Relaxed structures from a DFT study of the aqueous equilibrium [Hf(OH)4(H2O)2] + Br⁻ + H⁺ ⇌ [HfBr(OH)3(H2O)2] + H2O

They can include metastable forms and fragments. Learned potentials proposed many of the starting structures.

A dissolved species (1 Br, 7 H, 1 Hf and 5 O atoms, singlet), relaxed in B3LYP-D4 in a continuum of water:
14
pbc="F F F"
Hf -0.005 0.413 -0.518
Br 2.695 0.138 -0.076
O 0.037 -0.076 -2.454
O 0.078 0.551 1.801
O 0.133 2.387 -0.737
O 0.114 -1.865 -0.057
O -1.971 0.253 -0.184
H 0.003 -0.974 -2.812
H 0.881 0.32 2.295
H -0.671 0.2 2.311
H 0.891 2.948 -0.951
H -0.654 -2.272 0.376
H 0.902 -2.271 0.34
H -2.433 0.248 0.666

A dissolved species (1 Br, 9 H, 1 Hf and 6 O atoms, singlet), relaxed in B3LYP-D4 in a continuum of water:
17
pbc="F F F"
Hf -0.41 0.349 0.113
Br 1.205 0.515 2.337
O 1.469 1.237 -1.03
O 1.27 -1.302 -0.412
O -0.983 -1.797 0.976
O -1.048 -0.244 -1.701
O -0.767 2.353 0.003
O -2.222 0.405 1.045
H -0.457 -0.513 -2.417
H -2.647 1.273 1.062
H -0.213 2.937 -0.532
H -0.328 -2.402 1.36
H 1.834 -1.616 0.314
H 2.175 0.585 -1.175
H 1.904 2.046 -0.716
H 0.925 -2.1 -0.844
H -1.707 -1.725 1.619

A dissolved species (1 Br, 5 H, 1 Hf and 4 O atoms, singlet), relaxed in B3LYP-D4 in a continuum of water:
11
pbc="F F F"
Hf 0.32 -0.305 0.378
Br 2.732 0.357 -0.537
O -0.733 -1.508 -0.8
O 1.002 -1.648 1.636
O -0.742 0.745 1.689
O -0.259 1.416 -1.061
H 1.583 -2.407 1.762
H -1.201 1.651 -1.105
H -1.409 1.407 1.46
H -1.364 -1.162 -1.448
H 0.071 1.454 -1.975

A dissolved species (1 Br, 7 H, 1 Hf and 5 O atoms, singlet), relaxed in B3LYP-D4 in a continuum of water:
14
pbc="F F F"
Hf 0.648 0 -0.314
Br 0.586 -2.71 0.116
O -0.044 1.882 -0.243
O -1.566 -0.47 -0.854
O 2.49 0.284 0.385
O -0.197 -0.071 1.852
O 1.175 -0.136 -2.229
H -0.941 2.158 -0.01
H -1.988 -1.318 -0.641
H -2.233 0.219 -0.698
H 2.77 0.534 1.276
H -0.807 0.635 2.121
H -0.521 -0.889 2.264
H 0.627 -0.119 -3.025

A dissolved species with 12 outer waters (1 Br, 31 H, 1 Hf and 17 O atoms, singlet), relaxed in B3LYP-D4 in a continuum of water:
50
pbc="F F F"
Hf -0.143 0.432 -0.51
Br 2.606 0.551 0.315
O 0.411 0.038 -2.393
O -0.409 0.54 1.701
O -0.17 2.435 -0.649
O 0.154 -1.778 -0.14
O -2.139 0.121 -0.601
H 0.717 -0.81 -2.792
H 0.151 0.074 2.369
H -1.372 0.499 1.981
H 0.402 3.007 -1.208
H -0.094 -2.174 0.748
H 1.006 -2.2 -0.41
H -2.655 0.401 0.182
O -1.411 3.937 1.25
H -0.958 3.368 0.569
H -0.689 4.366 1.733
O 2.638 -2.592 -0.922
H 3.103 -3.333 -0.502
H 3.046 -1.781 -0.561
O -2.999 0.517 2.056
H -3.295 -0.313 2.479
H -3.277 1.305 2.58
O -3.14 -2.222 2.442
H -3.244 -2.351 1.463
H -3.734 -2.865 2.857
O 3.304 -0.55 -4.923
H 4.245 -0.758 -4.82
H 3.148 0.228 -4.337
O 2.579 1.471 -3.142
H 3.163 1.325 -2.379
H 1.749 0.978 -2.89
O 1.474 3.914 -2.357
H 1.951 3.122 -2.7
H 2.15 4.431 -1.892
O 1.572 -2.223 -3.505
H 2.232 -1.72 -4.036
H 2.041 -2.455 -2.677
O -3.339 3.035 3.014
H -3.008 3.217 3.907
H -2.626 3.356 2.406
O 1.319 -0.823 3.278
H 1.555 -0.504 4.163
H 2.1 -0.654 2.721
O -3.179 -2.386 -0.289
H -2.528 -3.051 -0.56
H -2.747 -1.514 -0.488
O -0.42 -2.807 2.239
H 0.12 -2.205 2.788
H -1.361 -2.597 2.443

A dissolved species with 12 outer waters (1 Br, 31 H, 1 Hf and 17 O atoms, singlet), relaxed in B3LYP-D4 in a continuum of water:
50
pbc="F F F"
Hf -0.232 0.715 -0.997
Br 2.341 0.63 0.202
O 0.511 0.287 -2.807
O -0.855 0.764 1.17
O -0.073 2.712 -1.107
O -0.169 -1.522 -0.628
O -2.207 0.502 -1.385
H 0.358 -0.562 -3.283
H -0.321 0.267 1.849
H -1.788 0.451 1.294
H 0.67 3.202 -1.532
H -0.581 -1.889 0.202
H 0.679 -2.012 -0.782
H -2.805 0.227 -0.666
O 2.28 -2.569 -1.069
H 2.741 -1.803 -0.679
H 2.54 -3.322 -0.515
O -0.55 4.105 1.165
H -0.412 3.622 0.305
H -0.435 5.042 0.95
O -2.719 -1.386 -3.295
H -2.547 -0.701 -2.596
H -3.208 -2.088 -2.84
O 2.433 1.778 -3.947
H 3.277 1.329 -3.791
H 1.743 1.185 -3.537
O 0.527 -0.671 2.974
H 0.636 0.017 3.684
H 1.396 -0.734 2.544
O -1.295 -2.375 1.654
H -0.705 -1.938 2.301
H -1.299 -3.339 1.869
O -3.235 -0.507 1.176
H -3.908 -0.401 1.865
H -2.722 -1.316 1.412
O 1.541 3.015 2.578
H 1.865 2.362 1.93
H 0.783 3.454 2.116
O -1.388 -5.07 2.166
H -1.2 -5.3 3.09
H -0.727 -5.564 1.655
O 0.721 1.437 4.643
H 1.026 2.067 3.938
H 1.427 1.436 5.307
O 2.036 3.985 -2.383
H 2.783 4.082 -1.774
H 2.273 3.213 -2.958
O -0.192 -2.07 -4.094
H -1.13 -1.926 -3.81
H 0.117 -2.82 -3.564
